Relaxed structures: P4/nmm HfSiS(001) on Cmcm CaPtO3(110)

6 cells of HfSiS(001) on 2 of CaPtO3(110), with [110] along [1-10]; the film is strained by +4.0% and −1.3% in the plane and −0.7% along its normal. The learned potential PET-MAD placed the film on the substrate, for up to three pairs of terminations. DFT then relaxed up to 6 Å on each side of the interface, with the rest of the substrate held and the rest of the film rigid, and the same atoms of each slab alone.

The interface (32 Ca, 24 Hf, 96 O, 32 Pt, 24 S and 24 Si atoms), relaxed in r2SCAN+rVV10:
232
Lattice="5.169 0 0 0 14.7138 0 0 0 53.76" pbc="T T F"
O 3.294 3.848 7.455
O 3.296 7.208 7.455
O 3.294 11.205 7.455
O 3.296 14.565 7.455
Ca 4.43 1.849 7.877
Ca 4.43 9.206 7.877
O 1.185 5.524 8.171
O 1.185 12.881 8.171
Pt 1.821 3.723 8.632
Pt 1.823 7.325 8.631
Pt 1.821 11.08 8.632
Pt 1.823 14.682 8.631
O 2.482 1.846 8.928
Ca 4.245 5.526 8.9
O 2.482 9.203 8.928
Ca 4.245 12.883 8.9
O 5.115 0.323 9.673
O 5.117 3.361 9.672
O 5.115 7.68 9.673
O 5.117 10.718 9.672
O 2.249 3.977 10.554
O 2.246 7.058 10.553
O 2.249 11.333 10.554
O 2.246 14.415 10.553
Ca 3.471 1.84 10.915
Ca 3.471 9.197 10.915
O 4.982 5.518 11.226
O 4.982 12.875 11.226
Pt 0.562 3.679 11.589
Pt 0.561 7.355 11.589
Pt 0.562 11.036 11.589
Pt 0.561 14.712 11.589
O 1.331 1.838 11.864
O 1.331 9.195 11.864
Ca 2.967 5.518 12.285
Ca 2.967 12.875 12.285
O 4.042 0.347 12.704
O 4.042 3.331 12.704
O 4.042 7.704 12.704
O 4.042 10.688 12.704
O 1.294 4.026 13.477
O 1.294 7.009 13.477
O 1.294 11.383 13.477
O 1.294 14.366 13.477
Ca 2.44 1.839 13.842
Ca 2.44 9.196 13.842
O 3.996 5.518 14.339
O 3.996 12.875 14.339
Pt 4.775 0 14.587
Pt 4.775 3.679 14.587
Pt 4.775 7.357 14.587
Pt 4.775 11.035 14.587
O 0.385 1.839 14.836
O 0.385 9.196 14.836
Ca 1.94 5.518 15.332
Ca 1.94 12.875 15.332
O 3.087 0.347 15.698
O 3.087 3.331 15.698
O 3.087 7.704 15.698
O 3.087 10.688 15.698
O 0.339 4.026 16.47
O 0.339 7.009 16.47
O 0.339 11.383 16.47
O 0.339 14.366 16.47
Ca 1.485 1.839 16.836
Ca 1.485 9.196 16.836
O 3.041 5.518 17.332
O 3.041 12.875 17.332
Pt 3.82 0 17.581
Pt 3.82 3.679 17.581
Pt 3.82 7.357 17.581
Pt 3.82 11.035 17.581
O 4.599 1.839 17.829
O 4.599 9.196 17.829
Ca 0.986 5.518 18.325
Ca 0.986 12.875 18.325
O 2.132 0.347 18.691
O 2.132 3.331 18.691
O 2.132 7.704 18.691
O 2.132 10.688 18.691
O 4.553 4.026 19.463
O 4.553 7.009 19.463
O 4.553 11.383 19.463
O 4.553 14.366 19.463
Ca 0.53 1.839 19.829
Ca 0.53 9.196 19.829
O 2.086 5.518 20.325
O 2.086 12.875 20.325
Pt 2.865 0 20.574
Pt 2.865 3.679 20.574
Pt 2.865 7.357 20.574
Pt 2.865 11.035 20.574
O 3.644 1.839 20.823
O 3.644 9.196 20.823
Ca 0.03 5.518 21.319
Ca 0.03 12.875 21.319
O 1.177 0.347 21.684
O 1.177 3.331 21.684
O 1.177 7.704 21.684
O 1.177 10.688 21.684
O 3.598 4.026 22.457
O 3.598 7.009 22.457
O 3.598 11.383 22.457
O 3.598 14.366 22.457
Ca 4.744 1.839 22.822
Ca 4.744 9.196 22.822
O 1.131 5.518 23.319
O 1.131 12.875 23.319
Pt 1.91 0 23.567
Pt 1.91 3.679 23.567
Pt 1.91 7.357 23.567
Pt 1.91 11.035 23.567
O 2.689 1.839 23.816
O 2.689 9.196 23.816
Ca 4.245 5.518 24.312
Ca 4.245 12.875 24.312
O 0.222 0.347 24.678
O 0.222 3.331 24.678
O 0.222 7.704 24.678
O 0.222 10.688 24.678
O 2.667 4.073 25.393
O 2.667 14.319 25.393
O 2.603 7.059 25.502
O 2.603 11.333 25.502
Ca 3.825 1.839 25.697
Ca 3.711 9.196 25.909
O 0.21 5.552 26.281
O 0.21 12.84 26.281
Pt 0.966 3.694 26.494
Pt 0.966 14.698 26.494
O 1.699 1.839 26.646
Pt 0.934 7.378 26.665
Pt 0.934 11.014 26.665
O 1.711 9.196 27.052
Ca 3.347 5.469 27.224
Ca 3.347 12.923 27.224
O 4.403 0.354 27.38
O 4.403 3.324 27.38
O 4.439 7.683 27.897
O 4.439 10.708 27.896
O 1.776 4.021 28.329
O 1.776 14.371 28.329
Ca 3.037 1.839 28.417
O 1.645 7.07 28.599
O 1.645 11.321 28.599
O 4.571 5.387 29.188
Ca 2.605 9.196 29.227
O 4.571 13.004 29.188
Pt 0.249 0.049 29.585
Pt 0.249 3.628 29.585
Pt 5.137 7.186 29.796
Pt 5.137 11.205 29.796
O 1.181 1.839 29.892
Ca 2.481 5.215 30.076
Ca 2.481 13.176 30.076
O 3.607 0.522 30.307
O 3.607 3.155 30.307
O 0.48 9.195 30.569
O 3.39 7.043 30.906
O 3.39 11.347 30.906
Hf 2.627 1.839 31.341
S 0.595 6.669 32.089
S 0.595 11.721 32.089
S 3.059 9.195 32.326
S 0.255 1.838 32.615
S 2.93 4.21 32.658
S 2.93 14.181 32.658
Hf 0.502 9.195 32.841
Hf 3.143 6.761 32.959
Hf 3.143 11.63 32.959
Hf 0.4 4.223 33.236
Hf 0.4 14.168 33.236
Si 1.724 0.623 35.35
Si 1.724 3.054 35.35
Si 1.692 5.528 35.338
Si 4.31 5.528 35.317
Si 1.731 7.965 35.25
Si 4.339 7.972 35.251
Si 1.731 10.425 35.25
Si 4.338 10.418 35.251
Si 1.691 12.862 35.338
Si 4.31 12.862 35.317
Si 4.269 0.623 35.36
Si 4.268 3.054 35.36
Hf 0.42 1.838 37.476
Hf 3.005 4.29 37.476
Hf 0.42 6.743 37.476
Hf 3.005 9.195 37.476
Hf 0.42 11.647 37.476
Hf 3.005 14.1 37.476
S 3.005 1.838 38.355
S 0.42 4.29 38.355
S 3.005 6.743 38.355
S 0.42 9.195 38.355
S 3.005 11.647 38.355
S 0.42 14.1 38.355
S 0.421 1.838 40.269
S 3.006 4.29 40.269
S 0.421 6.742 40.269
S 3.006 9.195 40.269
S 0.421 11.647 40.269
S 3.006 14.099 40.269
Hf 3.006 1.837 41.148
Hf 0.421 4.29 41.148
Hf 3.006 6.742 41.148
Hf 0.421 9.194 41.148
Hf 3.006 11.647 41.148
Hf 0.421 14.099 41.148
Si 1.713 0.613 43.266
Si 4.298 0.613 43.267
Si 1.713 3.065 43.267
Si 4.297 3.065 43.266
Si 1.713 5.518 43.266
Si 4.298 5.517 43.267
Si 1.713 7.969 43.267
Si 4.297 7.97 43.266
Si 1.713 10.422 43.266
Si 4.298 10.422 43.267
Si 1.713 12.874 43.267
Si 4.297 12.875 43.266
Hf 0.421 1.839 45.376
Hf 3.006 4.291 45.376
Hf 0.421 6.744 45.376
Hf 3.006 9.196 45.376
Hf 0.421 11.648 45.376
Hf 3.006 14.1 45.376
S 3.004 1.838 46.34
S 0.42 4.29 46.34
S 3.004 6.743 46.34
S 0.42 9.195 46.34
S 3.004 11.647 46.34
S 0.42 14.1 46.34

The strained slab of P4/nmm HfSiS(001) alone (24 Hf, 24 S and 24 Si atoms), relaxed in r2SCAN+rVV10:
72
Lattice="5.169 0 0 0 14.7138 0 0 0 28" pbc="T T F"
S 0.435 1.836 6.903
S 3.02 4.288 6.903
S 0.435 6.74 6.903
S 3.02 9.193 6.903
S 0.435 11.645 6.903
S 3.02 14.097 6.903
Hf 3.02 1.836 7.899
Hf 0.436 4.288 7.899
Hf 3.02 6.74 7.899
Hf 0.436 9.193 7.899
Hf 3.02 11.645 7.899
Hf 0.436 14.097 7.899
Si 1.728 0.61 10.015
Si 4.312 0.61 10.015
Si 1.728 3.062 10.015
Si 4.312 3.062 10.015
Si 1.728 5.514 10.015
Si 4.312 5.514 10.015
Si 1.728 7.966 10.015
Si 4.312 7.966 10.015
Si 1.728 10.419 10.015
Si 4.312 10.419 10.015
Si 1.728 12.871 10.015
Si 4.312 12.871 10.015
Hf 0.436 1.836 12.164
Hf 3.02 4.288 12.164
Hf 0.436 6.74 12.164
Hf 3.02 9.192 12.164
Hf 0.436 11.645 12.164
Hf 3.02 14.097 12.164
S 3.02 1.835 13.043
S 0.435 4.288 13.043
S 3.02 6.74 13.043
S 0.435 9.192 13.043
S 3.02 11.645 13.043
S 0.435 14.097 13.043
S 0.437 1.835 14.957
S 3.021 4.287 14.957
S 0.437 6.74 14.957
S 3.021 9.192 14.957
S 0.437 11.644 14.957
S 3.021 14.097 14.957
Hf 3.021 1.835 15.836
Hf 0.436 4.287 15.836
Hf 3.021 6.739 15.836
Hf 0.436 9.192 15.836
Hf 3.021 11.644 15.836
Hf 0.436 14.096 15.836
Si 1.728 0.61 17.954
Si 4.313 0.61 17.955
Si 1.728 3.062 17.955
Si 4.312 3.063 17.954
Si 1.728 5.515 17.954
Si 4.313 5.514 17.955
Si 1.728 7.967 17.955
Si 4.312 7.967 17.954
Si 1.728 10.42 17.954
Si 4.313 10.419 17.955
Si 1.728 12.871 17.955
Si 4.312 12.872 17.954
Hf 0.436 1.836 20.064
Hf 3.021 4.288 20.064
Hf 0.436 6.741 20.064
Hf 3.021 9.193 20.064
Hf 0.436 11.645 20.064
Hf 3.021 14.098 20.064
S 3.02 1.835 21.028
S 0.435 4.288 21.028
S 3.02 6.74 21.028
S 0.435 9.192 21.028
S 3.02 11.645 21.028
S 0.435 14.097 21.028

The interface (32 Ca, 24 Hf, 96 O, 32 Pt, 24 S and 24 Si atoms), relaxed in r2SCAN+rVV10:
232
Lattice="5.169 0 0 0 14.7138 0 0 0 53.76" pbc="T T F"
O 0.733 0.929 7.281
O 0.733 8.285 7.281
O 3.147 4.321 7.838
O 3.147 11.678 7.838
Ca 4.322 2.398 7.95
Ca 4.322 9.755 7.95
O 0.853 5.71 8.536
O 0.853 13.067 8.536
Pt 1.425 0.264 8.9
Pt 1.425 7.621 8.9
Pt 1.645 3.95 8.966
Pt 1.645 11.307 8.966
O 2.377 2.01 9.074
O 2.377 9.367 9.074
Ca 4.006 5.598 9.556
Ca 4.006 12.955 9.556
O 5.011 3.416 10.029
O 5.011 10.773 10.029
O 5.018 0.347 10.107
O 5.018 7.704 10.107
O 2.263 7.033 10.8
O 2.263 14.39 10.8
O 2.223 3.99 10.87
O 2.223 11.347 10.87
Ca 3.392 1.832 11.138
Ca 3.392 9.189 11.138
O 4.973 5.515 11.666
O 4.973 12.872 11.666
Pt 0.545 3.674 11.938
Pt 0.584 7.351 11.948
Pt 0.545 11.031 11.938
Pt 0.584 14.708 11.948
O 1.341 1.837 12.175
O 1.341 9.194 12.175
Ca 2.92 5.553 12.648
Ca 2.92 12.91 12.648
O 4.042 0.347 13.041
O 4.042 3.331 13.041
O 4.042 7.704 13.041
O 4.042 10.688 13.041
O 1.294 4.026 13.813
O 1.294 7.009 13.813
O 1.294 11.383 13.813
O 1.294 14.366 13.813
Ca 2.44 1.839 14.179
Ca 2.44 9.196 14.179
O 3.996 5.518 14.675
O 3.996 12.875 14.675
Pt 4.775 0 14.924
Pt 4.775 3.679 14.924
Pt 4.775 7.357 14.924
Pt 4.775 11.035 14.924
O 0.385 1.839 15.172
O 0.385 9.196 15.172
Ca 1.94 5.518 15.669
Ca 1.94 12.875 15.669
O 3.087 0.347 16.034
O 3.087 3.331 16.034
O 3.087 7.704 16.034
O 3.087 10.688 16.034
O 0.339 4.026 16.807
O 0.339 7.009 16.807
O 0.339 11.383 16.807
O 0.339 14.366 16.807
Ca 1.485 1.839 17.173
Ca 1.485 9.196 17.173
O 3.041 5.518 17.669
O 3.041 12.875 17.669
Pt 3.82 0 17.917
Pt 3.82 3.679 17.917
Pt 3.82 7.357 17.917
Pt 3.82 11.035 17.917
O 4.599 1.839 18.166
O 4.599 9.196 18.166
Ca 0.986 5.518 18.662
Ca 0.986 12.875 18.662
O 2.132 0.347 19.028
O 2.132 3.331 19.028
O 2.132 7.704 19.028
O 2.132 10.688 19.028
O 4.553 4.026 19.8
O 4.553 7.009 19.8
O 4.553 11.383 19.8
O 4.553 14.366 19.8
Ca 0.53 1.839 20.166
Ca 0.53 9.196 20.166
O 2.086 5.518 20.662
O 2.086 12.875 20.662
Pt 2.865 0 20.911
Pt 2.865 3.679 20.911
Pt 2.865 7.357 20.911
Pt 2.865 11.035 20.911
O 3.644 1.839 21.159
O 3.644 9.196 21.159
Ca 0.03 5.518 21.655
Ca 0.03 12.875 21.655
O 1.177 0.347 22.021
O 1.177 3.331 22.021
O 1.177 7.704 22.021
O 1.177 10.688 22.021
O 3.598 4.026 22.794
O 3.598 7.009 22.794
O 3.598 11.383 22.794
O 3.598 14.366 22.794
Ca 4.744 1.839 23.159
Ca 4.744 9.196 23.159
O 1.131 5.518 23.656
O 1.131 12.875 23.656
Pt 1.91 0 23.904
Pt 1.91 3.679 23.904
Pt 1.91 7.357 23.904
Pt 1.91 11.035 23.904
O 2.689 1.839 24.153
O 2.689 9.196 24.153
Ca 4.245 5.518 24.649
Ca 4.245 12.875 24.649
O 0.222 0.347 25.015
O 0.222 3.331 25.015
O 0.222 7.704 25.015
O 0.222 10.688 25.015
O 2.711 14.332 25.714
O 2.633 4.069 25.752
O 2.6 7.045 25.832
O 2.614 11.32 25.814
Ca 3.817 1.823 26.095
Ca 3.719 9.173 26.232
O 0.168 5.542 26.635
O 0.275 12.864 26.608
Pt 1.061 0.008 26.825
Pt 0.924 3.685 26.861
O 1.747 1.872 27.037
Pt 0.92 7.371 26.974
Pt 0.944 11.005 26.97
O 1.706 9.182 27.344
Ca 3.384 12.805 27.487
Ca 3.324 5.445 27.571
O 4.348 3.302 27.772
O 4.578 0.429 27.862
O 4.412 7.672 28.178
O 4.457 10.68 28.193
O 2.134 14.375 28.46
O 1.621 4.042 28.744
O 1.633 7.079 28.883
O 1.666 11.31 28.878
Ca 2.853 1.854 29.012
Ca 2.642 9.191 29.512
O 4.469 12.986 29.456
O 4.464 5.4 29.638
Pt 5.123 0.099 29.711
O 0.793 1.796 29.979
Pt 0.058 3.569 29.995
Pt 5.125 7.246 30.09
Pt 5.167 11.234 30.084
Ca 2.325 13.168 30.241
Ca 2.318 5.404 30.345
O 0.576 9.263 30.818
O 3.685 2.585 31.064
O 3.378 7.234 31.144
O 3.441 11.448 31.168
O 0.747 14.286 31.406
S 0.686 6.823 32.35
S 0.726 11.726 32.364
S 3.229 9.363 32.594
S 3.343 14.3 32.576
S 0.899 2.07 32.692
S 3.267 4.596 32.721
Hf 3.442 2.09 32.934
Hf 0.683 9.319 33.114
Hf 3.352 11.791 33.196
Hf 3.32 6.991 33.277
Hf 0.734 14.309 33.33
Hf 0.711 4.435 33.423
Si 4.59 0.792 35.526
Si 4.561 3.231 35.516
Si 1.982 5.71 35.545
Si 4.596 5.709 35.544
Si 1.986 8.159 35.493
Si 4.594 8.157 35.489
Si 1.992 10.605 35.486
Si 4.592 10.604 35.479
Si 2.006 13.049 35.516
Si 4.6 13.047 35.52
Si 2.029 0.789 35.568
Si 2.032 3.241 35.551
Hf 0.712 2.021 37.681
Hf 3.297 4.473 37.681
Hf 0.712 6.926 37.681
Hf 3.297 9.378 37.681
Hf 0.712 11.83 37.681
Hf 3.297 14.283 37.681
S 3.297 2.021 38.559
S 0.712 4.473 38.559
S 3.297 6.926 38.559
S 0.712 9.378 38.559
S 3.297 11.83 38.559
S 0.712 14.283 38.559
S 0.713 2.021 40.474
S 3.298 4.473 40.474
S 0.713 6.925 40.474
S 3.298 9.377 40.474
S 0.713 11.83 40.474
S 3.298 14.282 40.474
Hf 3.298 2.02 41.353
Hf 0.713 4.473 41.353
Hf 3.298 6.925 41.353
Hf 0.713 9.377 41.353
Hf 3.298 11.829 41.353
Hf 0.713 14.282 41.353
Si 2.005 0.796 43.47
Si 4.59 0.795 43.471
Si 2.005 3.248 43.471
Si 4.589 3.248 43.47
Si 2.005 5.7 43.47
Si 4.59 5.7 43.471
Si 2.005 8.152 43.471
Si 4.589 8.153 43.47
Si 2.005 10.605 43.47
Si 4.59 10.605 43.471
Si 2.005 13.057 43.471
Si 4.589 13.057 43.47
Hf 0.713 2.022 45.581
Hf 3.297 4.474 45.581
Hf 0.713 6.926 45.581
Hf 3.297 9.379 45.581
Hf 0.713 11.831 45.581
Hf 3.297 14.283 45.581
S 3.296 2.021 46.545
S 0.712 4.473 46.545
S 3.296 6.926 46.545
S 0.712 9.378 46.545
S 3.296 11.83 46.545
S 0.712 14.282 46.545
